Relaxed structures: P63/mmc Zn(0001) on Fm-3m Ar(111)

13 cells of Zn(0001) on 7 of Ar(111), with [52-70] along [2-31]; the film is strained by +2.2% and +2.2% in the plane and −4.9% along its normal. The learned potential PET-MAD placed the film on the substrate, for up to three pairs of terminations. DFT then relaxed up to 6 Å on each side of the interface, with the rest of the substrate held and the rest of the film rigid, and the same atoms of each slab alone.

The interface (Ar49Zn65), relaxed in r2SCAN+rVV10:
114
Lattice="-1.8302 9.5098 0 -7.3206 -6.3399 0 0 0 44.8" pbc="T T F"
Ar -5.524 -3.183 6.775
Ar -7.355 -0.013 6.775
Ar -3.694 -0.013 6.775
Ar -0.034 -0.013 6.775
Ar -5.524 3.157 6.775
Ar -1.864 3.157 6.775
Ar -3.694 6.327 6.775
Ar -7.363 -2.132 9.864
Ar -3.703 -2.132 9.864
Ar -5.533 1.038 9.864
Ar -1.873 1.038 9.864
Ar -7.363 4.208 9.864
Ar -3.703 4.208 9.864
Ar -1.873 7.378 9.864
Ar -7.321 -4.227 13.003
Ar -5.49 -1.057 13.003
Ar -1.83 -1.057 13.003
Ar -7.321 2.113 13.003
Ar -3.66 2.113 13.003
Ar -5.49 5.283 13.003
Ar -1.83 5.283 13.003
Ar -5.49 -3.17 15.992
Ar -7.321 0 15.992
Ar -3.66 0 15.992
Ar 0 0 15.992
Ar -5.49 3.17 15.992
Ar -1.83 3.17 15.992
Ar -3.66 6.34 15.992
Ar -7.321 -2.113 18.981
Ar -3.66 -2.113 18.981
Ar -5.49 1.057 18.981
Ar -1.83 1.057 18.981
Ar -7.321 4.227 18.981
Ar -3.66 4.227 18.981
Ar -1.83 7.396 18.981
Ar -7.237 -4.364 22.11
Ar -5.393 -1.209 22.127
Ar -1.732 -1.203 22.088
Ar -7.237 1.983 22.118
Ar -3.576 1.966 22.092
Ar -5.381 5.136 22.097
Ar -1.751 5.125 22.119
Ar -5.329 -3.323 25.182
Ar -7.143 -0.164 25.194
Ar -3.484 -0.133 25.213
Ar -8.988 3.034 25.197
Ar -5.317 3.022 25.197
Ar -1.665 3.013 25.211
Ar -3.487 6.198 25.184
Zn -6.107 -4.033 28.91
Zn -4.559 -1.836 28.911
Zn -7.232 -1.594 28.91
Zn -0.336 0.114 28.911
Zn -3.01 0.36 28.911
Zn -5.684 0.603 28.91
Zn -8.36 0.846 28.909
Zn -1.46 2.552 28.911
Zn -4.134 2.797 28.909
Zn -6.812 3.04 28.909
Zn -2.586 4.991 28.909
Zn -5.262 5.235 28.91
Zn -3.715 7.431 28.911
Zn -7.481 -4.691 31.26
Zn -3.258 -2.74 31.259
Zn -5.932 -2.497 31.258
Zn -1.709 -0.545 31.26
Zn -4.383 -0.301 31.258
Zn -7.059 -0.058 31.257
Zn -2.835 1.893 31.26
Zn -5.51 2.137 31.258
Zn -8.185 2.381 31.258
Zn -1.286 4.087 31.259
Zn -3.961 4.331 31.259
Zn -6.636 4.575 31.259
Zn -2.413 6.526 31.258
Zn -6.094 -4.033 33.517
Zn -4.545 -1.839 33.517
Zn -7.22 -1.595 33.517
Zn -0.322 0.112 33.517
Zn -2.996 0.356 33.517
Zn -5.671 0.6 33.517
Zn -8.346 0.844 33.517
Zn -1.448 2.55 33.517
Zn -4.123 2.794 33.517
Zn -6.798 3.038 33.517
Zn -2.574 4.989 33.517
Zn -5.249 5.233 33.517
Zn -3.7 7.427 33.517
Zn -7.503 -4.686 35.737
Zn -3.28 -2.735 35.737
Zn -5.954 -2.492 35.737
Zn -1.731 -0.541 35.737
Zn -4.406 -0.297 35.737
Zn -7.081 -0.053 35.737
Zn -2.857 1.898 35.737
Zn -5.532 2.141 35.737
Zn -8.207 2.385 35.737
Zn -1.309 4.092 35.737
Zn -3.983 4.336 35.737
Zn -6.658 4.58 35.737
Zn -2.435 6.53 35.737
Zn -6.099 -4.035 38.044
Zn -4.551 -1.84 38.044
Zn -7.225 -1.597 38.044
Zn -0.327 0.11 38.044
Zn -3.002 0.354 38.044
Zn -5.677 0.598 38.044
Zn -8.352 0.842 38.044
Zn -1.453 2.549 38.044
Zn -4.128 2.793 38.044
Zn -6.803 3.036 38.044
Zn -2.58 4.987 38.044
Zn -5.254 5.231 38.044
Zn -3.706 7.426 38.044

The strained slab of P63/mmc Zn(0001) alone (Zn65), relaxed in r2SCAN+rVV10:
65
Lattice="-1.8302 9.5098 0 -7.3206 -6.3399 0 0 0 22.4" pbc="T T F"
Zn -6.097 -4.036 6.594
Zn -4.548 -1.842 6.594
Zn -7.223 -1.598 6.594
Zn -0.325 0.109 6.594
Zn -3 0.353 6.594
Zn -5.675 0.597 6.594
Zn -8.349 0.841 6.594
Zn -1.451 2.547 6.594
Zn -4.126 2.791 6.594
Zn -6.801 3.035 6.594
Zn -2.577 4.986 6.594
Zn -5.252 5.23 6.594
Zn -3.704 7.424 6.594
Zn -7.475 -4.694 8.939
Zn -3.252 -2.743 8.939
Zn -5.927 -2.499 8.939
Zn -1.703 -0.548 8.939
Zn -4.378 -0.304 8.939
Zn -7.053 -0.061 8.939
Zn -2.829 1.89 8.939
Zn -5.504 2.134 8.939
Zn -8.179 2.378 8.939
Zn -1.281 4.085 8.939
Zn -3.956 4.328 8.939
Zn -6.63 4.572 8.939
Zn -2.407 6.523 8.939
Zn -6.083 -4.04 11.198
Zn -4.535 -1.845 11.198
Zn -7.21 -1.601 11.198
Zn -0.311 0.105 11.198
Zn -2.986 0.349 11.198
Zn -5.661 0.593 11.198
Zn -8.336 0.837 11.198
Zn -1.437 2.544 11.198
Zn -4.112 2.788 11.198
Zn -6.787 3.032 11.198
Zn -2.564 4.982 11.198
Zn -5.238 5.226 11.198
Zn -3.69 7.421 11.198
Zn -7.493 -4.692 13.418
Zn -3.269 -2.742 13.418
Zn -5.944 -2.498 13.418
Zn -1.721 -0.547 13.418
Zn -4.395 -0.303 13.418
Zn -7.07 -0.06 13.418
Zn -2.847 1.891 13.418
Zn -5.522 2.135 13.418
Zn -8.197 2.379 13.418
Zn -1.298 4.086 13.418
Zn -3.973 4.33 13.418
Zn -6.648 4.573 13.418
Zn -2.425 6.524 13.418
Zn -6.089 -4.041 15.725
Zn -4.54 -1.847 15.725
Zn -7.215 -1.603 15.725
Zn -0.317 0.104 15.725
Zn -2.991 0.348 15.725
Zn -5.666 0.592 15.725
Zn -8.341 0.835 15.725
Zn -1.443 2.542 15.725
Zn -4.118 2.786 15.725
Zn -6.793 3.03 15.725
Zn -2.569 4.981 15.725
Zn -5.244 5.225 15.725
Zn -3.695 7.419 15.725
